Relaxed structures from a DFT study of Al substituting for Co at the coincidence interface of Si-terminated CoSi2(111) with Ru(0001)

They can include metastable forms and reference structures, such as a clean host or a free molecule. Learned potentials proposed many of the starting structures, and made any amorphous part.

A periodic cell (AlCo31Si64), relaxed in r2SCAN:
96
Lattice="10.6311 0 0 0 10.6311 0 0 0 10.6311" pbc="T T T"
Co 7.913 2.542 -0.001
Co 5.305 5.312 0
Co 7.913 8.08 0
Co 10.531 10.627 0
Si 1.297 1.328 1.33
Si 3.966 1.32 1.325
Si 1.319 3.986 1.318
Si 3.953 4 1.327
Si 6.622 3.992 1.333
Si 9.268 3.977 1.32
Si 1.321 6.637 1.315
Si 3.95 6.625 1.33
Si 6.625 6.631 1.329
Si 9.267 6.646 1.324
Si 1.297 9.296 1.334
Si 3.97 9.307 1.317
Si 6.511 1.399 1.412
Si 9.383 1.433 1.439
Si 6.512 9.223 1.416
Si 9.387 9.19 1.434
Co 7.947 5.311 2.644
Co 2.657 10.627 2.62
Co 7.92 10.627 2.556
Co 0.011 2.693 2.693
Co 5.259 2.663 2.668
Co 2.632 5.312 2.655
Co 0.01 7.932 2.693
Co 5.258 7.96 2.667
Si 1.319 1.317 3.989
Si 3.951 1.323 4.003
Si 6.623 1.33 3.999
Si 9.27 1.321 3.981
Si 1.323 3.997 4.002
Si 3.955 3.992 3.994
Si 6.619 3.982 3.985
Si 9.27 3.996 3.998
Si 1.32 6.628 4.006
Si 3.957 6.631 3.99
Si 6.616 6.641 3.989
Si 9.273 6.627 3.993
Si 1.321 9.306 3.984
Si 3.951 9.301 4.006
Si 6.625 9.294 3.994
Si 9.268 9.304 3.984
Co 7.948 2.643 5.316
Co 2.634 2.651 5.315
Co 5.294 5.312 5.315
Co 10.604 5.312 5.314
Co 2.636 7.972 5.314
Co 7.949 7.981 5.314
Co 5.304 10.627 5.315
Co 10.593 10.627 5.315
Si 1.32 1.314 6.639
Si 3.951 1.326 6.629
Si 6.624 1.327 6.632
Si 9.267 1.321 6.65
Si 1.321 4.003 6.63
Si 3.956 3.988 6.634
Si 6.616 3.986 6.646
Si 9.275 3.99 6.631
Si 1.324 6.621 6.625
Si 3.954 6.635 6.638
Si 6.619 6.638 6.641
Si 9.271 6.632 6.634
Si 1.318 9.308 6.643
Si 3.953 9.297 6.624
Si 6.623 9.296 6.634
Si 9.268 9.303 6.646
Co 0.011 2.691 7.936
Co 0.01 7.932 7.935
Co 5.259 2.665 7.963
Co 2.637 5.312 7.976
Co 7.95 5.311 7.984
Co 5.259 7.959 7.962
Co 2.653 10.626 8.004
Co 7.913 10.628 8.08
Si 6.51 1.407 9.221
Si 9.387 1.429 9.19
Si 6.516 9.214 9.213
Si 9.386 9.192 9.194
Si 1.297 1.33 9.3
Si 3.968 1.313 9.306
Si 1.321 3.983 9.308
Si 3.951 4.002 9.305
Si 6.626 3.991 9.297
Si 9.266 3.978 9.31
Si 1.319 6.64 9.312
Si 3.954 6.623 9.301
Si 6.623 6.631 9.299
Si 9.268 6.645 9.307
Si 1.299 9.293 9.295
Si 3.97 9.312 9.312
Co 2.659 2.618 10.63
Co 10.592 5.312 10.629
Co 2.657 8.006 10.63
Al 8.003 10.627 10.63

A periodic cell (AlCo34Ru52Si70), relaxed in r2SCAN with the first 34 atoms held:
157
Lattice="9.3964 3.255 0 -7.5171 6.51 0 5.6379 -1.085 23.7908" pbc="T T T"
Ru 3.912 2.855 18.976
Ru 2.38 4.944 18.976
Ru 4.955 5.226 18.976
Ru 8.289 0.727 19.127
Ru 1.214 2.445 19.085
Ru 6.659 3.095 19.085
Ru 12.126 3.571 19.127
Ru 7.745 5.472 19.127
Ru 3.374 7.486 19.085
Ru 5.478 0.576 19.239
Ru -0.377 4.727 19.239
Ru 6.146 7.722 19.239
Ru 9.387 3.257 19.702
Si 7.393 1.989 21.032
Si 11.482 2.164 21.032
Si -1.889 5.427 21.043
Si 9.285 5.617 21.032
Si 3.792 1.95 21.06
Si 1.656 5.5 21.06
Si 5.798 5.575 21.06
Co 3.749 4.342 21.362
Co 9.461 1.158 21.522
Co 7.531 4.242 21.522
Co 11.167 4.371 21.522
Co 5.596 1.034 21.928
Co -0.04 4.396 21.928
Co 5.69 7.596 21.928
Si 1.897 3.27 22.482
Si 5.603 3.274 22.482
Si 9.387 3.257 22.494
Si 3.747 6.482 22.482
Si 7.528 0.05 22.628
Si 13.093 3.25 22.628
Si 7.539 6.47 22.628
Si -1.889 5.428 0.118
Si 3.77 2.184 0.165
Si 1.869 5.405 0.166
Si 5.608 5.44 0.165
Si -0.011 2.174 0.36
Si -5.647 5.43 0.361
Si -0.009 8.682 0.36
Co 3.748 4.341 0.947
Co -3.723 4.33 0.965
Co -0.024 4.388 0.966
Co -1.922 7.563 0.965
Co 1.912 1.111 1.069
Co 7.464 4.367 1.069
Co 1.869 7.549 1.069
Si 5.595 3.233 1.762
Si -1.875 3.284 1.801
Si 1.864 3.296 1.762
Si 9.386 3.257 1.801
Si -3.752 6.484 1.8
Si -0.041 6.511 1.801
Si 3.785 6.494 1.76
Si 1.879 1.085 3.347
Si -3.765 4.344 3.293
Si -0.01 4.347 3.293
Si 3.749 4.344 3.266
Si 7.506 4.355 3.346
Si -1.891 7.597 3.293
Si 1.862 7.593 3.346
Co 1.881 3.263 4.044
Co 5.617 3.265 4.044
Co 3.748 6.5 4.043
Co -1.894 3.274 4.094
Co 9.386 3.258 4.076
Co -3.753 6.51 4.093
Co -0.02 6.501 4.094
Si -0.005 2.183 4.801
Si 3.754 2.175 4.845
Si 7.494 2.172 4.801
Si 1.87 5.419 4.845
Si 5.621 5.43 4.845
Si 3.754 8.671 4.8
Si -1.89 5.427 4.885
Si 1.889 3.257 6.326
Si 5.62 3.278 6.327
Si 9.388 3.259 6.347
Si 3.738 6.498 6.326
Si -1.918 3.282 6.377
Si -3.734 6.529 6.376
Si -0.013 6.477 6.377
Co 7.463 2.147 7.08
Co -0.011 2.224 7.081
Co 3.795 8.658 7.08
Co 3.779 2.206 7.17
Co -1.889 5.429 7.223
Co 1.885 5.386 7.17
Co 5.585 5.438 7.17
Si 1.862 1.086 7.792
Si 7.512 4.337 7.791
Si 1.872 7.604 7.791
Si 5.611 1.071 7.99
Si 3.75 4.342 7.967
Si -0.015 4.364 7.988
Si 5.65 7.591 7.989
Si 7.485 2.129 9.304
Si -0.037 2.216 9.304
Si 3.799 8.685 9.303
Si 3.734 2.091 9.414
Si 1.805 5.484 9.411
Si 5.707 5.458 9.412
Si -1.888 5.428 9.496
Co 1.796 1.056 10.022
Co 7.569 4.297 10.022
Co 1.879 7.676 10.022
Co 5.541 1.033 10.45
Co -0.011 4.447 10.449
Co 5.719 7.548 10.449
Al 3.747 4.339 10.914
Si 3.52 0.002 10.965
Si 9.385 3.257 10.954
Si 7.622 6.316 10.966
Si 0.107 6.71 10.967
Si 1.51 2.929 11.088
Si 6.087 3.112 11.085
Si 3.645 6.98 11.082
Ru -1.891 5.431 12.253
Ru 1.354 0.954 12.748
Ru 7.875 3.965 12.747
Ru 2.011 8.105 12.747
Ru 4.118 1.189 12.925
Ru 6.729 1.416 12.882
Ru -0.278 3.225 12.883
Ru 0.833 5.595 12.926
Ru 6.293 6.24 12.926
Ru 4.79 8.385 12.881
Ru 5.143 3.731 13.05
Ru 3.58 5.857 13.05
Ru 2.519 3.44 13.051
Ru 2.739 0.246 14.931
Ru 9.385 3.256 14.884
Ru 7.8 5.514 14.932
Ru 0.708 7.263 14.932
Ru 5.504 0.446 14.975
Ru 1.114 2.444 14.961
Ru 3.921 2.697 15.045
Ru 6.709 3.007 14.96
Ru -0.5 4.769 14.978
Ru 2.241 5.014 15.047
Ru 5.085 5.311 15.046
Ru 3.424 7.573 14.959
Ru 6.244 7.81 14.975
Ru 2.413 3.374 16.974
Ru 5.254 3.671 16.974
Ru 3.577 5.985 16.975
Ru 4.072 1.117 17.065
Ru 6.793 1.42 17.084
Ru 9.504 1.725 17.052
Ru -0.306 3.167 17.085
Ru 7.998 3.92 17.051
Ru 10.653 4.125 17.053
Ru -1.89 5.428 17.136
Ru 0.793 5.675 17.064
Ru 6.378 6.236 17.063
Ru 4.756 8.442 17.084

A periodic cell (AlCo34Ru52Si70), relaxed in r2SCAN with the first 34 atoms held:
157
Lattice="9.3964 3.255 0 -7.5171 6.51 0 5.6379 -1.085 23.7908" pbc="T T T"
Ru 3.912 2.855 18.976
Ru 2.38 4.944 18.976
Ru 4.955 5.226 18.976
Ru 8.289 0.727 19.127
Ru 1.214 2.445 19.085
Ru 6.659 3.095 19.085
Ru 12.126 3.571 19.127
Ru 7.745 5.472 19.127
Ru 3.374 7.486 19.085
Ru 5.478 0.576 19.239
Ru -0.377 4.727 19.239
Ru 6.146 7.722 19.239
Ru 9.387 3.257 19.702
Si 7.393 1.989 21.032
Si 11.482 2.164 21.032
Si -1.889 5.427 21.043
Si 9.285 5.617 21.032
Si 3.792 1.95 21.06
Si 1.656 5.5 21.06
Si 5.798 5.575 21.06
Co 3.749 4.342 21.362
Co 9.461 1.158 21.522
Co 7.531 4.242 21.522
Co 11.167 4.371 21.522
Co 5.596 1.034 21.928
Co -0.04 4.396 21.928
Co 5.69 7.596 21.928
Si 1.897 3.27 22.482
Si 5.603 3.274 22.482
Si 9.387 3.257 22.494
Si 3.747 6.482 22.482
Si 7.528 0.05 22.628
Si 13.093 3.25 22.628
Si 7.539 6.47 22.628
Si -1.915 5.434 0.116
Si 3.744 2.193 0.166
Si 1.843 5.409 0.167
Si 5.581 5.443 0.167
Si -0.045 2.185 0.361
Si -5.681 5.441 0.362
Si -0.042 8.686 0.36
Co -3.759 4.337 0.96
Co 3.714 4.348 0.955
Co -0.057 4.398 0.966
Co -1.955 7.57 0.963
Co 1.874 1.125 1.068
Co 7.433 4.371 1.069
Co 1.837 7.556 1.069
Si 5.557 3.242 1.764
Si -1.916 3.291 1.796
Si 1.82 3.306 1.772
Si 9.348 3.265 1.8
Si -3.793 6.492 1.787
Si -0.079 6.523 1.802
Si 3.746 6.501 1.765
Si 1.796 1.106 3.346
Si -3.837 4.357 3.286
Si -0.09 4.373 3.293
Si 3.666 4.354 3.277
Si 7.43 4.373 3.35
Si -1.967 7.618 3.288
Si 1.788 7.61 3.349
Co 5.54 3.283 4.049
Co -1.971 3.293 4.087
Co 1.778 3.281 4.062
Co 9.308 3.277 4.075
Co -3.838 6.523 4.069
Co -0.104 6.532 4.091
Co 3.676 6.513 4.051
Si -0.103 2.196 4.836
Si 3.662 2.193 4.812
Si 7.412 2.194 4.819
Si 1.781 5.445 4.835
Si 3.674 8.687 4.8
Si 5.541 5.448 4.856
Si -1.975 5.452 4.87
Si 1.731 3.283 6.349
Si 5.492 3.311 6.333
Si 9.272 3.273 6.338
Si 3.63 6.506 6.343
Si -2.031 3.321 6.362
Si -3.852 6.546 6.351
Si -0.125 6.53 6.374
Co -0.19 2.212 7.146
Co 3.635 2.224 7.108
Co 7.355 2.208 7.108
Co 1.745 5.425 7.146
Co 3.673 8.676 7.082
Co -1.998 5.463 7.203
Co 5.503 5.471 7.192
Si 1.723 1.093 7.76
Si 7.344 4.348 7.845
Si 1.755 7.618 7.801
Si 5.48 1.118 7.948
Si -0.121 4.393 7.977
Si 3.608 4.381 7.965
Si 5.54 7.647 7.966
Si 7.347 2.114 9.327
Si 3.493 2.164 9.282
Si 3.67 8.695 9.314
Si -0.228 2.259 9.368
Si 1.739 5.479 9.423
Si 5.384 5.56 9.414
Si -2 5.499 9.47
Co 1.576 1.088 9.997
Co 1.755 7.697 10.037
Co 5.449 1.105 10.356
Co -0.119 4.455 10.408
Co 3.573 4.492 10.396
Co 5.624 7.641 10.424
Si 1.566 3.104 10.926
Al 6.546 3.86 10.854
Si 7.502 6.393 10.898
Si -0.033 6.691 10.943
Si 3.334 0.07 10.958
Si 9.256 3.25 10.99
Si 3.559 6.819 10.951
Si 4.289 2.672 11.414
Ru -1.875 5.386 12.251
Ru 1.367 0.924 12.736
Ru -0.258 3.204 12.844
Ru 2.047 8.093 12.764
Ru 6.751 1.431 12.89
Ru 7.984 3.926 12.888
Ru 0.867 5.594 12.879
Ru 6.339 6.208 12.916
Ru 4.785 8.356 12.869
Ru 4.124 1.013 12.976
Ru 2.555 3.449 12.959
Ru 3.613 5.823 13.01
Ru 5.323 3.791 13.051
Ru 1.147 2.444 14.917
Ru 9.44 3.239 14.927
Ru -0.479 4.764 14.93
Ru 0.726 7.254 14.917
Ru 3.451 7.545 14.944
Ru 2.724 0.221 14.956
Ru 5.578 0.448 15.018
Ru 3.951 2.706 15.025
Ru 6.734 2.983 14.984
Ru 2.272 5.002 15.012
Ru 7.826 5.537 14.954
Ru 6.262 7.818 14.974
Ru 5.091 5.329 15.052
Ru 2.426 3.375 16.961
Ru 5.259 3.672 16.975
Ru 0.809 5.667 17.048
Ru 3.577 5.974 16.976
Ru 4.082 1.117 17.056
Ru 6.813 1.416 17.109
Ru 9.522 1.708 17.056
Ru -0.282 3.172 17.08
Ru 8.014 3.92 17.058
Ru 10.671 4.139 17.061
Ru -1.872 5.418 17.133
Ru 6.385 6.243 17.064
Ru 4.764 8.432 17.084

A periodic cell (AlCo34Ru52Si70), relaxed in r2SCAN with the first 34 atoms held:
157
Lattice="9.3964 3.255 0 -7.5171 6.51 0 5.6379 -1.085 23.7908" pbc="T T T"
Ru 3.912 2.855 18.976
Ru 2.38 4.944 18.976
Ru 4.955 5.226 18.976
Ru 8.289 0.727 19.127
Ru 1.214 2.445 19.085
Ru 6.659 3.095 19.085
Ru 12.126 3.571 19.127
Ru 7.745 5.472 19.127
Ru 3.374 7.486 19.085
Ru 5.478 0.576 19.239
Ru -0.377 4.727 19.239
Ru 6.146 7.722 19.239
Ru 9.387 3.257 19.702
Si 7.393 1.989 21.032
Si 11.482 2.164 21.032
Si -1.889 5.427 21.043
Si 9.285 5.617 21.032
Si 3.792 1.95 21.06
Si 1.656 5.5 21.06
Si 5.798 5.575 21.06
Co 3.749 4.342 21.362
Co 9.461 1.158 21.522
Co 7.531 4.242 21.522
Co 11.167 4.371 21.522
Co 5.596 1.034 21.928
Co -0.04 4.396 21.928
Co 5.69 7.596 21.928
Si 1.897 3.27 22.482
Si 5.603 3.274 22.482
Si 9.387 3.257 22.494
Si 3.747 6.482 22.482
Si 7.528 0.05 22.628
Si 13.093 3.25 22.628
Si 7.539 6.47 22.628
Si -1.91 5.42 0.12
Si 3.75 2.178 0.168
Si 1.85 5.397 0.168
Si 5.586 5.43 0.166
Si -0.041 2.162 0.361
Si -5.676 5.423 0.364
Si -0.035 8.671 0.359
Co -3.754 4.321 0.961
Co 3.725 4.33 0.956
Co -0.049 4.378 0.964
Co -1.947 7.553 0.968
Co 1.881 1.103 1.07
Co 7.435 4.352 1.071
Co 1.843 7.539 1.07
Si 5.566 3.22 1.779
Si 9.352 3.244 1.805
Si -1.908 3.27 1.788
Si 1.832 3.285 1.769
Si -3.785 6.471 1.79
Si -0.07 6.5 1.801
Si 3.752 6.48 1.772
Si 1.812 1.066 3.349
Si -3.829 4.32 3.289
Si -0.068 4.323 3.291
Si 3.692 4.321 3.277
Si 7.443 4.319 3.349
Si -1.95 7.578 3.296
Si 1.804 7.564 3.349
Co -1.96 3.24 4.073
Co 1.817 3.242 4.056
Co 5.551 3.24 4.074
Co 9.324 3.225 4.085
Co -3.826 6.489 4.075
Co -0.082 6.477 4.09
Co 3.685 6.472 4.063
Si 7.428 2.141 4.814
Si -0.075 2.153 4.793
Si -1.963 5.4 4.849
Si 3.691 8.645 4.813
Si 3.681 2.146 4.856
Si 1.799 5.392 4.863
Si 5.554 5.403 4.865
Si 1.798 3.22 6.343
Si 3.631 6.447 6.349
Si -2.016 3.238 6.352
Si 9.286 3.209 6.355
Si 5.521 3.253 6.36
Si -0.086 6.438 6.369
Si -3.838 6.503 6.354
Co 7.365 2.098 7.099
Co -0.126 2.176 7.065
Co 3.697 8.616 7.099
Co 3.679 2.163 7.189
Co 1.779 5.34 7.205
Co -1.98 5.397 7.156
Co 5.489 5.423 7.211
Si 1.756 1.059 7.779
Si 7.408 4.289 7.793
Si 1.764 7.553 7.816
Si 5.558 7.574 7.937
Si 5.496 1.042 7.972
Si -0.115 4.303 7.964
Si 3.635 4.292 8.022
Si 7.361 2.028 9.348
Si -0.17 2.145 9.291
Si 3.599 8.673 9.313
Si -1.916 5.436 9.37
Si 3.627 2.152 9.472
Si 1.747 5.314 9.492
Si 5.476 5.259 9.458
Co 1.658 1.055 9.994
Co 7.406 4.163 10.017
Co 1.753 7.572 10.065
Co -0.213 4.336 10.431
Co 5.399 0.904 10.48
Co 3.646 4.278 10.597
Al 5.818 7.493 10.768
Si 5.692 3.067 10.908
Si 9.298 3.198 10.928
Si -0.056 6.584 10.943
Si 3.492 6.61 10.882
Si 1.583 3.051 10.951
Si 3.285 0.153 11.082
Si 7.747 5.94 11.182
Ru -1.827 5.465 12.616
Ru 1.374 0.95 12.713
Ru 7.894 3.952 12.761
Ru 2.042 8.115 12.772
Ru 6.745 1.448 12.869
Ru -0.191 3.232 12.922
Ru 0.87 5.618 12.902
Ru 4.762 8.379 12.876
Ru 4.16 1.234 12.951
Ru 2.563 3.469 12.994
Ru 5.144 3.746 13.014
Ru 3.636 5.845 13.017
Ru 6.331 6.234 12.994
Ru 2.756 0.25 14.941
Ru 1.158 2.441 14.944
Ru 6.721 3.016 14.949
Ru 9.41 3.263 14.872
Ru 0.725 7.271 14.918
Ru 5.532 0.464 14.966
Ru 3.932 2.73 15.029
Ru -0.474 4.787 14.958
Ru 2.265 5.015 15.018
Ru 7.833 5.512 14.967
Ru 3.443 7.566 14.955
Ru 6.25 7.832 14.98
Ru 5.101 5.3 15.054
Ru 2.422 3.384 16.97
Ru 5.269 3.667 16.979
Ru 3.584 5.983 16.97
Ru 4.081 1.13 17.056
Ru 6.804 1.429 17.081
Ru 9.513 1.725 17.051
Ru -0.282 3.175 17.08
Ru 8.011 3.914 17.059
Ru 10.669 4.133 17.05
Ru -1.879 5.433 17.147
Ru 0.81 5.678 17.054
Ru 6.383 6.245 17.064
Ru 4.762 8.443 17.084

A slab (AlCo34Ru52Si70), relaxed in r2SCAN with the first 34 atoms held:
157
Lattice="9.3964 3.255 0 -7.5171 6.51 0 0 0 34.78" pbc="T T F"
Ru 3.912 2.855 12.574
Ru 2.38 4.944 12.574
Ru 4.955 5.226 12.574
Ru -1.651 2.217 12.725
Ru 1.214 2.445 12.683
Ru 6.659 3.095 12.683
Ru -4.788 6.826 12.725
Ru 0.772 7.237 12.725
Ru 3.374 7.486 12.683
Ru -3.25 4.467 12.837
Ru -0.377 4.727 12.837
Ru -2.039 7.086 12.837
Ru 9.387 3.257 13.3
Si -0.111 2.362 14.631
Si -5.432 5.419 14.631
Si -1.889 5.427 14.641
Si -0.124 8.499 14.631
Si 3.792 1.951 14.658
Si 1.656 5.5 14.658
Si 5.798 5.575 14.658
Co 3.749 4.342 14.96
Co 1.771 1.116 15.12
Co 7.531 4.242 15.12
Co 1.944 7.668 15.12
Co -3.706 4.341 15.526
Co -0.04 4.396 15.526
Co -1.921 7.544 15.526
Si 1.897 3.27 16.08
Si 5.603 3.274 16.08
Si 9.387 3.257 16.092
Si 3.747 6.482 16.08
Si -1.857 3.215 16.226
Si -3.821 6.505 16.226
Si 0.011 6.56 16.226
Ru 1.298 0.908 6.504
Ru -3.039 2.942 6.517
Ru -0.306 3.17 6.52
Ru 2.449 3.412 6.503
Ru 5.206 3.676 6.503
Ru 7.95 3.931 6.504
Ru -4.63 5.182 6.52
Ru -1.886 5.424 6.523
Ru 0.841 5.671 6.517
Ru 3.6 5.932 6.503
Ru -3.463 7.665 6.517
Ru -0.721 7.922 6.518
Ru 2.006 8.181 6.504
Ru -1.592 2.255 8.539
Ru 1.123 2.482 8.517
Ru 3.912 2.736 8.513
Ru 6.674 2.993 8.517
Ru 9.388 3.256 8.533
Ru 2.28 5.003 8.514
Ru 5.059 5.282 8.514
Ru -4.779 6.754 8.539
Ru 0.709 7.266 8.539
Ru 3.455 7.546 8.517
Ru -3.184 4.533 8.562
Ru -0.466 4.749 8.562
Ru -2.012 6.995 8.561
Ru 2.43 3.393 10.542
Ru 5.231 3.674 10.542
Ru 3.588 5.959 10.542
Ru -3.04 2.961 10.634
Ru 0.824 5.663 10.634
Ru -3.447 7.659 10.634
Ru 1.266 0.893 10.66
Ru -0.296 3.167 10.681
Ru 7.978 3.916 10.661
Ru -4.642 5.178 10.681
Ru -1.888 5.428 10.723
Ru -0.728 7.937 10.682
Ru 2.003 8.217 10.66
Si 3.749 4.343 17.512
Si 1.85 1.099 17.564
Si 7.508 4.32 17.564
Si 1.89 7.61 17.564
Si -3.766 4.339 17.754
Si -0.007 4.346 17.754
Si -1.892 7.598 17.754
Co 1.918 3.245 18.365
Co 5.614 3.305 18.366
Co 9.387 3.257 18.353
Co 3.716 6.477 18.366
Co -1.885 3.21 18.472
Co -3.811 6.533 18.473
Co 0.031 6.54 18.473
Si 0.03 2.158 19.171
Si 3.766 2.195 19.205
Si -5.679 5.401 19.171
Si -1.888 5.428 19.209
Si 1.883 5.4 19.204
Si 5.601 5.431 19.205
Si -0.017 8.723 19.172
Si 1.878 3.257 20.705
Si 5.628 3.263 20.706
Si 9.39 3.257 20.687
Si 3.748 6.507 20.706
Si -1.885 3.256 20.761
Si -3.768 6.512 20.761
Si -0.007 6.514 20.761
Co 0.002 2.163 21.464
Co 3.75 2.176 21.5
Co -5.658 5.422 21.465
Co -1.887 5.427 21.495
Co 1.874 5.424 21.501
Co 5.627 5.425 21.501
Co -0.005 8.694 21.465
Si 1.871 1.081 22.261
Si -3.775 4.342 22.251
Si -0.005 4.333 22.252
Si 3.75 4.341 22.252
Si 7.512 4.344 22.262
Si -1.883 7.602 22.252
Si 1.867 7.597 22.262
Si 0.002 2.172 23.762
Si 3.739 2.162 23.803
Si -5.649 5.419 23.762
Si -1.887 5.427 23.787
Si 1.871 5.441 23.804
Si 5.645 5.419 23.803
Si -0.012 8.69 23.762
Co 3.752 4.34 24.544
Co 1.853 1.062 24.574
Co -3.776 4.345 24.55
Co -0.007 4.329 24.551
Co 7.542 4.334 24.575
Co -1.875 7.602 24.551
Co 1.863 7.625 24.576
Si -1.891 3.263 25.332
Si 1.881 3.252 25.33
Si 5.63 3.263 25.331
Si -3.754 6.511 25.33
Si -0.01 6.499 25.332
Si 3.746 6.503 25.331
Si 9.391 3.254 25.382
Si 1.91 1.088 26.841
Si -3.759 4.337 26.828
Si -0.006 4.345 26.828
Si 3.753 4.34 26.85
Si 7.49 4.37 26.841
Si -1.889 7.592 26.828
Si 1.858 7.564 26.844
Co 1.888 3.216 27.63
Co -1.903 3.251 27.634
Co 5.66 3.287 27.63
Co -3.758 6.527 27.631
Co 0.005 6.495 27.633
Co 3.712 6.518 27.628
Si 3.806 2.197 28.251
Al 9.39 3.257 28.331
Si -1.886 5.426 28.263
Si 1.869 5.368 28.251
Si 5.582 5.46 28.251
Si -0.012 2.445 28.442
Si -5.406 5.297 28.437
Si -0.237 8.538 28.44

A slab (AlCo34Ru52Si70), relaxed in r2SCAN with the first 34 atoms held:
157
Lattice="9.3964 3.255 0 -7.5171 6.51 0 0 0 34.78" pbc="T T F"
Ru 3.912 2.855 12.574
Ru 2.38 4.944 12.574
Ru 4.955 5.226 12.574
Ru -1.651 2.217 12.725
Ru 1.214 2.445 12.683
Ru 6.659 3.095 12.683
Ru -4.788 6.826 12.725
Ru 0.772 7.237 12.725
Ru 3.374 7.486 12.683
Ru -3.25 4.467 12.837
Ru -0.377 4.727 12.837
Ru -2.039 7.086 12.837
Ru 9.387 3.257 13.3
Si -0.111 2.362 14.631
Si -5.432 5.419 14.631
Si -1.889 5.427 14.641
Si -0.124 8.499 14.631
Si 3.792 1.951 14.658
Si 1.656 5.5 14.658
Si 5.798 5.575 14.658
Co 3.749 4.342 14.96
Co 1.771 1.116 15.12
Co 7.531 4.242 15.12
Co 1.944 7.668 15.12
Co -3.706 4.341 15.526
Co -0.04 4.396 15.526
Co -1.921 7.544 15.526
Si 1.897 3.27 16.08
Si 5.603 3.274 16.08
Si 9.387 3.257 16.092
Si 3.747 6.482 16.08
Si -1.857 3.215 16.226
Si -3.821 6.505 16.226
Si 0.011 6.56 16.226
Al 3.755 4.327 4.651
Ru 1.308 0.906 6.506
Ru -3.047 2.936 6.51
Ru -0.31 3.173 6.522
Ru 2.379 3.374 6.473
Ru 5.278 3.639 6.471
Ru 7.942 3.945 6.505
Ru -4.629 5.186 6.522
Ru -1.89 5.426 6.523
Ru 0.846 5.66 6.511
Ru 3.591 6.008 6.472
Ru -3.46 7.673 6.51
Ru -0.724 7.919 6.521
Ru 1.999 8.169 6.505
Ru -1.594 2.258 8.54
Ru 1.11 2.472 8.534
Ru 3.912 2.737 8.51
Ru 6.688 2.988 8.534
Ru 9.387 3.255 8.524
Ru 2.28 5.001 8.512
Ru 5.057 5.28 8.51
Ru -4.777 6.753 8.54
Ru 0.706 7.263 8.54
Ru 3.452 7.56 8.533
Ru -3.181 4.535 8.561
Ru -0.472 4.751 8.562
Ru -2.012 6.99 8.56
Ru 2.432 3.394 10.535
Ru 5.228 3.675 10.535
Ru 3.587 5.957 10.536
Ru -3.044 2.959 10.634
Ru 0.826 5.662 10.634
Ru -3.449 7.663 10.632
Ru 1.263 0.892 10.663
Ru -0.298 3.168 10.683
Ru 7.979 3.914 10.663
Ru -4.64 5.179 10.683
Ru -1.89 5.428 10.727
Ru -0.728 7.934 10.684
Ru 2.003 8.219 10.662
Si 3.748 4.341 17.513
Si 1.848 1.096 17.562
Si 7.508 4.317 17.563
Si 1.89 7.609 17.563
Si -3.767 4.336 17.753
Si -0.008 4.344 17.753
Si -1.893 7.596 17.753
Co 1.916 3.242 18.367
Co 5.614 3.302 18.368
Co 9.386 3.255 18.355
Co 3.714 6.475 18.368
Co -1.885 3.207 18.472
Co -3.813 6.53 18.472
Co 0.03 6.537 18.473
Si 0.027 2.154 19.178
Si 3.765 2.19 19.207
Si -5.679 5.399 19.179
Si -1.889 5.424 19.209
Si 1.88 5.396 19.206
Si 5.6 5.428 19.207
Si -0.017 8.718 19.179
Si 1.875 3.251 20.706
Si 5.626 3.258 20.706
Si 9.386 3.252 20.686
Si 3.745 6.503 20.706
Si -1.888 3.251 20.759
Si -3.771 6.507 20.759
Si -0.009 6.51 20.759
Co -0.001 2.157 21.472
Co 3.75 2.172 21.502
Co -5.66 5.417 21.472
Co -1.889 5.421 21.495
Co 1.873 5.417 21.502
Co 5.623 5.42 21.503
Co -0.009 8.689 21.473
Si -3.777 4.336 22.249
Si -0.008 4.328 22.249
Si 1.87 1.076 22.254
Si 3.748 4.335 22.251
Si 7.509 4.338 22.256
Si -1.887 7.596 22.25
Si 1.865 7.59 22.255
Si 0.001 2.167 23.768
Si 3.737 2.155 23.805
Si -5.65 5.407 23.768
Si -1.889 5.419 23.791
Si 1.867 5.431 23.805
Si 5.641 5.412 23.806
Si -0.019 8.681 23.767
Co 3.749 4.332 24.547
Co 1.855 1.054 24.569
Co -3.774 4.335 24.551
Co -0.011 4.326 24.551
Co 7.536 4.33 24.572
Co -1.883 7.591 24.552
Co 1.857 7.61 24.57
Si 1.879 3.242 25.32
Si -1.897 3.256 25.328
Si 5.628 3.256 25.321
Si -3.755 6.502 25.326
Si -0.014 6.489 25.328
Si 3.741 6.494 25.321
Si 1.871 9.755 25.335
Si -3.759 4.323 26.843
Si -0.009 4.342 26.843
Si -1.901 7.58 26.843
Si 1.839 1.04 26.852
Si 3.749 4.329 26.851
Si 7.552 4.325 26.854
Si 1.852 7.633 26.856
Co -1.892 3.216 27.623
Co 1.885 3.178 27.613
Co 5.679 3.292 27.615
Co -3.795 6.517 27.622
Co 0.016 6.512 27.622
Co 3.683 6.518 27.613
Si 3.82 2.191 28.252
Si -0.007 2.286 28.274
Si -5.543 5.349 28.271
Si 1.86 5.339 28.25
Si -1.891 5.416 28.263
Si 5.567 5.463 28.253
Si -0.12 8.608 28.276
